Relaxed structures: Sr2MgIn3

In Sr2MgIn3, every Mg atom was replaced by Al, Zn or Ag. Each began in the structure of Sr2MgIn3, and the atoms and the lattice relaxed within its symmetry.

Sr2AlIn3 (Cm), relaxed in PBEsol:
{"group": "Cm", "cell": {"a": 11.54, "b": 4.959, "c": 7.995, "beta": 133.53}, "sites": [["Al", "2a", 0.1186, 0.5, 0.8001], ["In", "2a", 0.116, 0.5, 0.4302], ["In", "2a", 0.2859, 0, 0.973], ["In", "2a", 0.3031, 0, 0.6014], ["Sr", "2a", 0.4101, 0.5, 0.4061], ["Sr", "2a", 0.4993, 0.5, 0.9971]]}

Sr2ZnIn3 (Cm), relaxed in PBEsol:
{"group": "Cm", "cell": {"a": 11.515, "b": 4.907, "c": 7.949, "beta": 133.51}, "sites": [["In", "2a", 0.1933, 0.5, 0.9875], ["In", "2a", 0.2191, 0.5, 0.4068], ["In", "2a", 0.3839, 0, 0.1988], ["Sr", "2a", 0.0019, 0, 0.0007], ["Sr", "2a", 0.0916, 0, 0.5889], ["Zn", "2a", 0.3771, 0, 0.5592]]}

Sr2AgIn3 (Cm), relaxed in PBEsol:
{"group": "Cm", "cell": {"a": 11.493, "b": 4.926, "c": 7.865, "beta": 131.93}, "sites": [["Ag", "2a", 0.3784, 0, 0.5713], ["In", "2a", 0.1972, 0.5, 0.9923], ["In", "2a", 0.2177, 0.5, 0.4051], ["In", "2a", 0.3831, 0, 0.1909], ["Sr", "2a", 0.0005, 0, 0.9952], ["Sr", "2a", 0.0901, 0, 0.5871]]}

Sr2ZnIn3 (Cm), held on the lattice of Sr2MgIn3, relaxed in r2SCAN:
{"group": "Cm", "cell": {"a": 11.835, "b": 5.054, "c": 8.186, "beta": 132.48}, "sites": [["In", "2a", 0.1163, 0.5, 0.4298], ["In", "2a", 0.2811, 0, 0.9695], ["In", "2a", 0.3047, 0, 0.6009], ["Sr", "2a", 0.4131, 0.5, 0.4114], ["Sr", "2a", 0.4948, 0.5, 0.9934], ["Zn", "2a", 0.1229, 0.5, 0.8029]]}

Sr2ZnIn3 (Cm), held on the lattice of Sr2MgIn3, relaxed in PBEsol:
{"group": "Cm", "cell": {"a": 11.698, "b": 5.023, "c": 8.048, "beta": 132.44}, "sites": [["In", "2a", 0.1167, 0.5, 0.4308], ["In", "2a", 0.2808, 0, 0.9695], ["In", "2a", 0.3055, 0, 0.5996], ["Sr", "2a", 0.4123, 0.5, 0.4101], ["Sr", "2a", 0.4947, 0.5, 0.9935], ["Zn", "2a", 0.1232, 0.5, 0.8045]]}
